Relaxed structures: Cmc21 Zn2PN3(100) on Cmcm Ta3N5(110)

2 cells of Zn2PN3(100) on 1 of Ta3N5(110), with [010] along [1-10]; the film is strained by +4.4% and +0.7% in the plane and −1.3% along its normal. The learned potential PET-MAD placed the film on the substrate, for up to three pairs of terminations. DFT then relaxed up to 6 Å on each side of the interface, with the rest of the substrate held and the rest of the film rigid, and the same atoms of each slab alone.

The interface (118 N, 16 P, 42 Ta and 32 Zn atoms), relaxed in r2SCAN+rVV10:
208
Lattice="5.4743 0 0 0 10.272 0 0 0 56" pbc="T T F"
N 0.017 5.902 6.998
N 0.022 9.509 7
N 0.725 2.568 7.301
Ta 0.86 7.705 7.534
Ta 1.366 0.642 7.719
Ta 1.364 4.5 7.719
N 2.422 6.398 7.841
N 2.427 9.009 7.837
N 3.302 1.212 8.201
N 3.303 3.927 8.196
Ta 4.069 5.758 8.477
Ta 4.071 9.65 8.479
Ta 4.644 2.568 8.754
N 5.16 7.705 9.025
N 0.367 0.751 9.287
N 0.366 4.384 9.286
N 3.914 5.898 10.592
N 3.913 9.512 10.592
N 4.569 2.568 10.848
Ta 4.955 7.702 11.051
Ta 0.092 0.607 11.279
Ta 0.092 4.526 11.279
N 0.919 6.36 11.632
N 0.922 9.046 11.633
N 1.83 1.224 11.899
N 1.83 3.912 11.899
Ta 2.659 5.753 12.213
Ta 2.659 9.655 12.213
Ta 3.265 2.568 12.443
N 3.649 7.704 12.588
N 4.333 0.757 12.846
N 4.333 4.379 12.846
N 2.53 5.893 14.235
N 2.53 9.515 14.235
N 3.214 2.568 14.494
Ta 3.597 7.704 14.639
Ta 4.203 0.617 14.868
Ta 4.203 4.519 14.868
N 5.033 6.36 15.182
N 5.033 9.048 15.182
N 0.459 1.224 15.523
N 0.459 3.912 15.523
Ta 1.289 5.753 15.837
Ta 1.289 9.655 15.837
Ta 1.895 2.568 16.066
N 2.278 7.704 16.211
N 2.962 0.757 16.47
N 2.962 4.379 16.47
N 1.159 5.893 17.859
N 1.159 9.515 17.859
N 1.843 2.568 18.117
Ta 2.226 7.704 18.262
Ta 2.832 0.617 18.492
Ta 2.832 4.519 18.492
N 3.662 6.36 18.805
N 3.662 9.048 18.805
N 4.563 1.224 19.146
N 4.563 3.912 19.146
Ta 5.392 5.753 19.46
Ta 5.392 9.655 19.46
Ta 0.524 2.568 19.689
N 0.907 7.704 19.834
N 1.591 0.757 20.093
N 1.591 4.379 20.093
N 5.263 5.893 21.482
N 5.263 9.515 21.482
N 0.472 2.568 21.741
Ta 0.856 7.704 21.886
Ta 1.462 0.617 22.115
Ta 1.462 4.519 22.115
N 2.291 6.36 22.429
N 2.291 9.048 22.429
N 3.192 1.224 22.77
N 3.192 3.912 22.77
Ta 4.021 5.753 23.083
Ta 4.021 9.655 23.083
Ta 4.627 2.568 23.313
N 5.011 7.704 23.458
N 0.221 0.757 23.717
N 0.221 4.379 23.717
N 3.892 5.893 25.105
N 3.892 9.515 25.105
N 4.576 2.568 25.364
Ta 4.959 7.704 25.509
Ta 0.091 0.617 25.738
Ta 0.091 4.519 25.738
N 0.925 6.357 26.034
N 0.922 9.051 26.031
N 1.817 1.228 26.389
N 1.822 3.911 26.384
Ta 2.644 5.747 26.713
Ta 2.641 9.664 26.709
Ta 3.264 2.572 26.909
N 3.658 7.699 27.115
N 4.313 0.77 27.326
N 4.329 4.366 27.343
N 2.437 5.903 28.707
N 2.446 9.49 28.696
N 3.163 2.584 28.979
Ta 3.481 7.722 29.135
Ta 4.269 0.569 29.345
Ta 4.258 4.552 29.38
N 4.973 6.362 29.68
N 4.963 9.038 29.725
N 0.488 1.275 29.969
N 0.417 3.801 30.157
Ta 1.321 5.835 30.36
Ta 1.312 9.711 30.362
Ta 2.17 2.559 30.581
N 1.887 7.708 30.674
N 2.931 0.645 30.873
N 2.932 4.518 30.922
Zn 5.298 3.425 32.127
Zn 3.849 5.646 32.366
Zn 4.085 0.431 32.47
N 3.662 2.486 32.487
N 0.479 5.291 32.46
Zn 0.286 8.016 32.517
N 0.531 10.036 32.457
N 3.892 7.574 32.632
P 1.283 0.294 33.815
N 1.415 2.065 33.772
P 2.904 2.903 33.856
N 2.704 4.651 33.916
P 1.24 5.514 33.881
N 1.535 7.233 33.949
P 3.062 8.019 33.908
N 2.802 9.787 33.891
N 0.438 10.192 35.15
N 3.731 2.471 35.18
N 0.382 5.038 35.167
Zn 0.199 3 35.309
N 3.803 7.641 35.3
Zn 3.977 0.455 35.376
Zn 3.957 5.61 35.389
Zn 0.247 8.177 35.402
Zn 1.218 0.47 36.926
Zn 2.946 3.018 36.943
Zn 1.206 5.578 36.935
Zn 2.946 8.167 36.989
N 1.005 2.494 37.096
N 3.139 5.041 37.117
N 1.032 7.613 37.129
N 3.144 10.197 37.112
P 3.944 0.327 38.453
N 4.178 2.089 38.453
P 0.213 2.904 38.454
N 5.471 4.674 38.454
P 3.944 5.463 38.453
N 4.178 7.225 38.453
P 0.213 8.04 38.454
N 5.471 9.81 38.454
N 1.017 2.488 39.79
N 3.137 5.042 39.788
N 1.017 7.624 39.79
N 3.137 10.178 39.788
Zn 1.204 0.447 39.962
Zn 2.946 3.014 39.956
Zn 1.204 5.583 39.962
Zn 2.946 8.15 39.956
Zn 3.943 0.451 41.539
Zn 0.208 3.012 41.544
Zn 3.943 5.587 41.539
Zn 0.208 8.148 41.544
N 3.753 2.49 41.711
N 0.4 5.041 41.715
N 3.753 7.626 41.711
N 0.4 10.177 41.715
P 1.207 0.327 43.049
N 1.441 2.089 43.048
P 2.95 2.904 43.049
N 2.734 4.674 43.05
P 1.207 5.463 43.049
N 1.441 7.225 43.048
P 2.95 8.04 43.049
N 2.734 9.81 43.05
N 3.754 2.488 44.386
N 0.4 5.042 44.384
N 3.754 7.624 44.386
N 0.4 10.178 44.384
Zn 3.951 0.456 44.569
Zn 0.209 3.014 44.566
Zn 3.951 5.592 44.569
Zn 0.209 8.151 44.566
Zn 1.218 0.458 46.107
Zn 2.936 3.029 46.109
Zn 1.218 5.594 46.107
Zn 2.936 8.165 46.109
N 0.999 2.486 46.312
N 3.157 5.056 46.312
N 0.999 7.622 46.312
N 3.157 10.192 46.312
P 3.935 0.312 47.696
N 4.162 2.09 47.688
P 0.22 2.879 47.695
N 5.468 4.656 47.687
P 3.935 5.448 47.696
N 4.162 7.226 47.688
P 0.22 8.015 47.695
N 5.468 9.792 47.687
Zn 1.323 0.541 48.908
Zn 2.835 3.108 48.91
Zn 1.323 5.677 48.908
Zn 2.835 8.244 48.91
N 1.024 2.447 49.016
N 3.134 5.014 49.018
N 1.024 7.584 49.016
N 3.134 10.15 49.018

The strained slab of Cmc21 Zn2PN3(100) alone (48 N, 16 P and 32 Zn atoms), relaxed in r2SCAN+rVV10:
96
Lattice="5.4743 0 0 0 10.272 0 0 0 30.24" pbc="T T F"
N 3.765 2.442 6.857
N 0.401 5.01 6.857
N 3.766 7.578 6.856
N 0.401 10.146 6.857
Zn 4.056 0.529 6.954
Zn 0.11 3.098 6.954
Zn 4.056 5.665 6.954
Zn 0.111 8.234 6.954
P 1.208 0.306 8.174
N 1.432 2.077 8.185
P 2.958 2.873 8.173
N 2.734 4.644 8.186
P 1.209 5.442 8.173
N 1.433 7.213 8.186
P 2.958 8.009 8.173
N 2.734 9.781 8.186
N 3.736 2.482 9.561
N 0.431 5.051 9.562
N 3.736 7.618 9.561
N 0.431 10.187 9.562
Zn 3.966 0.455 9.754
Zn 0.2 3.024 9.755
Zn 3.966 5.591 9.754
Zn 0.2 8.161 9.755
Zn 1.221 0.457 11.306
Zn 2.946 3.019 11.308
Zn 1.221 5.593 11.306
Zn 2.946 8.155 11.308
N 1.019 2.484 11.482
N 3.147 5.045 11.48
N 1.019 7.62 11.482
N 3.147 10.181 11.48
P 3.946 0.325 12.822
N 4.18 2.086 12.822
P 0.215 2.902 12.823
N 5.473 4.671 12.823
P 3.946 5.461 12.822
N 4.18 7.222 12.822
P 0.215 8.038 12.823
N 5.473 9.807 12.823
N 1.019 2.486 14.159
N 3.139 5.039 14.157
N 1.019 7.622 14.159
N 3.139 10.175 14.157
Zn 1.206 0.444 14.331
Zn 2.948 3.011 14.325
Zn 1.206 5.58 14.331
Zn 2.948 8.147 14.325
Zn 3.945 0.449 15.908
Zn 0.21 3.01 15.913
Zn 3.945 5.585 15.908
Zn 0.21 8.146 15.913
N 3.755 2.487 16.08
N 0.402 5.039 16.084
N 3.755 7.623 16.08
N 0.402 10.175 16.084
P 1.209 0.325 17.418
N 1.443 2.086 17.417
P 2.952 2.902 17.418
N 2.736 4.671 17.419
P 1.209 5.461 17.418
N 1.443 7.222 17.417
P 2.952 8.038 17.418
N 2.736 9.807 17.419
N 3.756 2.486 18.755
N 0.402 5.039 18.753
N 3.756 7.622 18.755
N 0.402 10.175 18.753
Zn 3.953 0.454 18.938
Zn 0.211 3.012 18.935
Zn 3.953 5.59 18.938
Zn 0.211 8.148 18.935
Zn 1.22 0.455 20.476
Zn 2.938 3.027 20.478
Zn 1.22 5.591 20.476
Zn 2.938 8.163 20.478
N 1.001 2.483 20.681
N 3.159 5.054 20.681
N 1.001 7.619 20.681
N 3.159 10.19 20.681
P 3.937 0.309 22.065
N 4.163 2.088 22.057
P 0.222 2.877 22.064
N 5.47 4.654 22.056
P 3.937 5.446 22.065
N 4.163 7.224 22.057
P 0.222 8.013 22.064
N 5.47 9.79 22.056
Zn 1.325 0.539 23.277
Zn 2.837 3.106 23.279
Zn 1.325 5.675 23.277
Zn 2.837 8.242 23.279
N 1.026 2.445 23.384
N 3.136 5.012 23.387
N 1.026 7.581 23.384
N 3.136 10.148 23.387
